Relaxed structures from a DFT study of CH2C(C)NH2 adsorbed on Mo/N-terminated β-Mo2N(001)

They can include metastable forms and reference structures, such as a clean host or a free molecule. Learned potentials proposed many of the starting structures, and made any amorphous part.

A slab (C3H4Mo72N37), relaxed in rev-vdW-DF2 with the first 72 atoms held:
116
Lattice="12.0037 0 0 -3.0009 9.0027 0 0 0 25" pbc="T T F"
Mo 1.511 1.5 6
Mo 7.512 1.5 6
Mo -1.49 4.501 6
Mo 4.511 4.501 6
Mo 1.51 7.502 6
Mo 7.512 7.502 6
N 0.01 0 6.094
N 6.012 0 6.094
N 3.011 3.001 6.094
N 9.013 3.001 6.094
N 0.01 6.002 6.094
N 6.012 6.002 6.094
Mo 4.511 1.5 6.189
Mo 10.513 1.5 6.189
Mo 1.511 4.501 6.189
Mo 7.512 4.501 6.189
Mo -1.49 7.502 6.189
Mo 4.511 7.502 6.189
Mo 3.011 0 7.997
Mo 9.013 0 7.997
Mo 0.01 3.001 7.997
Mo 6.012 3.001 7.997
Mo 3.011 6.002 7.997
Mo 9.013 6.002 7.997
N 1.511 1.5 8.091
N 7.512 1.5 8.091
N -1.49 4.501 8.091
N 4.511 4.501 8.091
N 1.51 7.502 8.091
N 7.512 7.502 8.091
Mo 0.01 0 8.185
Mo 6.012 0 8.185
Mo 3.011 3.001 8.185
Mo 9.013 3.001 8.185
Mo 0.01 6.002 8.185
Mo 6.012 6.002 8.185
Mo 4.511 1.5 9.993
Mo 10.513 1.5 9.993
Mo 1.511 4.501 9.993
Mo 7.512 4.501 9.993
Mo -1.49 7.502 9.993
Mo 4.511 7.502 9.993
N 3.011 0 10.088
N 9.013 0 10.088
N 0.01 3.001 10.088
N 6.012 3.001 10.088
N 3.011 6.002 10.088
N 9.013 6.002 10.088
Mo 1.511 1.5 10.182
Mo 7.512 1.5 10.182
Mo -1.49 4.501 10.182
Mo 4.511 4.501 10.182
Mo 1.51 7.502 10.182
Mo 7.512 7.502 10.182
Mo 0.01 0 11.99
Mo 6.012 0 11.99
Mo 3.011 3.001 11.99
Mo 9.013 3.001 11.99
Mo 0.01 6.002 11.99
Mo 6.012 6.002 11.99
N 4.511 1.5 12.084
N 10.513 1.5 12.084
N 1.511 4.501 12.084
N 7.512 4.501 12.084
N -1.49 7.502 12.084
N 4.511 7.502 12.084
Mo 3.011 0 12.178
Mo 9.013 0 12.178
Mo 0.01 3.001 12.178
Mo 6.012 3.001 12.178
Mo 3.011 6.002 12.178
Mo 9.013 6.002 12.178
N 3.013 8.993 14.025
N 0.003 0.004 14.054
Mo 7.496 1.496 14.143
N 2.996 3.011 14.062
N 9.005 2.997 14.055
N -0.011 6.026 14.059
N 6.011 5.984 14.057
Mo 7.517 7.488 14.149
Mo 1.517 1.507 14.152
Mo 4.505 1.468 14.201
Mo 1.498 4.532 14.24
Mo 4.498 4.491 14.167
Mo 10.496 4.508 14.161
Mo -1.548 7.458 14.237
Mo 1.506 7.545 14.182
Mo 10.514 1.498 14.264
Mo 7.541 4.521 14.258
Mo 4.504 7.48 14.265
Mo 0.019 3.028 15.987
Mo 3.009 5.982 15.998
Mo 9.017 6.009 15.985
Mo 6.033 8.988 15.976
Mo 5.956 0.036 16.113
Mo 3.074 0.101 16.078
Mo 3.073 2.908 16.079
Mo 5.988 2.941 16.126
Mo 9.065 3.025 16.052
Mo 0.01 5.991 16.055
Mo 6.02 6.017 16.051
Mo 8.999 8.991 16.05
N 7.612 1.481 16.243
N 1.419 1.516 16.286
N 4.5 4.548 16.309
N 1.5 7.459 16.327
N 7.529 7.478 16.343
N -1.488 4.529 16.355
C 4.3 1.521 17.132
C 5.369 1.618 18.058
N 5.994 0.329 18.33
C 6.001 2.846 18.413
H 5.344 3.682 18.665
H 6.878 0.385 18.842
H 2.34 8.689 18.791
H 6.934 2.804 18.982

A slab (C3H4Mo72N37), relaxed in rev-vdW-DF2 with the first 72 atoms held:
116
Lattice="12.0037 0 0 -3.0009 9.0027 0 0 0 25" pbc="T T F"
Mo 1.511 1.5 6
Mo 7.512 1.5 6
Mo -1.49 4.501 6
Mo 4.511 4.501 6
Mo 1.51 7.502 6
Mo 7.512 7.502 6
N 0.01 0 6.094
N 6.012 0 6.094
N 3.011 3.001 6.094
N 9.013 3.001 6.094
N 0.01 6.002 6.094
N 6.012 6.002 6.094
Mo 4.511 1.5 6.189
Mo 10.513 1.5 6.189
Mo 1.511 4.501 6.189
Mo 7.512 4.501 6.189
Mo -1.49 7.502 6.189
Mo 4.511 7.502 6.189
Mo 3.011 0 7.997
Mo 9.013 0 7.997
Mo 0.01 3.001 7.997
Mo 6.012 3.001 7.997
Mo 3.011 6.002 7.997
Mo 9.013 6.002 7.997
N 1.511 1.5 8.091
N 7.512 1.5 8.091
N -1.49 4.501 8.091
N 4.511 4.501 8.091
N 1.51 7.502 8.091
N 7.512 7.502 8.091
Mo 0.01 0 8.185
Mo 6.012 0 8.185
Mo 3.011 3.001 8.185
Mo 9.013 3.001 8.185
Mo 0.01 6.002 8.185
Mo 6.012 6.002 8.185
Mo 4.511 1.5 9.993
Mo 10.513 1.5 9.993
Mo 1.511 4.501 9.993
Mo 7.512 4.501 9.993
Mo -1.49 7.502 9.993
Mo 4.511 7.502 9.993
N 3.011 0 10.088
N 9.013 0 10.088
N 0.01 3.001 10.088
N 6.012 3.001 10.088
N 3.011 6.002 10.088
N 9.013 6.002 10.088
Mo 1.511 1.5 10.182
Mo 7.512 1.5 10.182
Mo -1.49 4.501 10.182
Mo 4.511 4.501 10.182
Mo 1.51 7.502 10.182
Mo 7.512 7.502 10.182
Mo 0.01 0 11.99
Mo 6.012 0 11.99
Mo 3.011 3.001 11.99
Mo 9.013 3.001 11.99
Mo 0.01 6.002 11.99
Mo 6.012 6.002 11.99
N 4.511 1.5 12.084
N 10.513 1.5 12.084
N 1.511 4.501 12.084
N 7.512 4.501 12.084
N -1.49 7.502 12.084
N 4.511 7.502 12.084
Mo 3.011 0 12.178
Mo 9.013 0 12.178
Mo 0.01 3.001 12.178
Mo 6.012 3.001 12.178
Mo 3.011 6.002 12.178
Mo 9.013 6.002 12.178
N 0.012 5.988 14.031
N -0.005 0.014 14.066
N 3.01 2.983 14.061
N 8.993 3.02 14.056
N 6.003 6.003 14.053
Mo 1.496 7.48 14.145
Mo 7.508 7.519 14.132
N 3.006 8.996 14.053
Mo 1.478 1.499 14.187
Mo 7.49 1.512 14.155
Mo 10.515 1.53 14.25
Mo 7.446 4.447 14.229
Mo -1.48 4.539 14.172
Mo 4.51 4.492 14.157
Mo -1.475 7.498 14.209
Mo 4.535 1.511 14.269
Mo 1.504 4.482 14.274
Mo 4.515 7.499 14.26
Mo 6.089 0.019 16.048
Mo 9.025 0.019 15.982
Mo 0.004 2.981 16.006
Mo 3.017 3.026 16.049
Mo 6.013 3.006 15.983
Mo 9.006 2.984 16.048
Mo 3.016 5.997 15.978
Mo 5.995 5.978 16.048
Mo 0.026 8.993 16.008
Mo 9.044 6.069 16.058
Mo -2.881 8.872 16.103
Mo -0.074 6.089 16.17
N 1.591 7.505 16.246
N 1.515 1.526 16.337
N 10.505 4.45 16.3
N 4.517 4.483 16.347
N 7.416 7.517 16.259
N 7.515 1.529 16.354
C -1.89 7.332 17.275
C -0.709 7.315 18.055
N -0.074 8.623 18.216
C -0.023 6.125 18.449
H 2.281 0.29 18.646
H -0.638 5.274 18.749
H 0.805 8.59 18.74
H 0.925 6.226 18.983
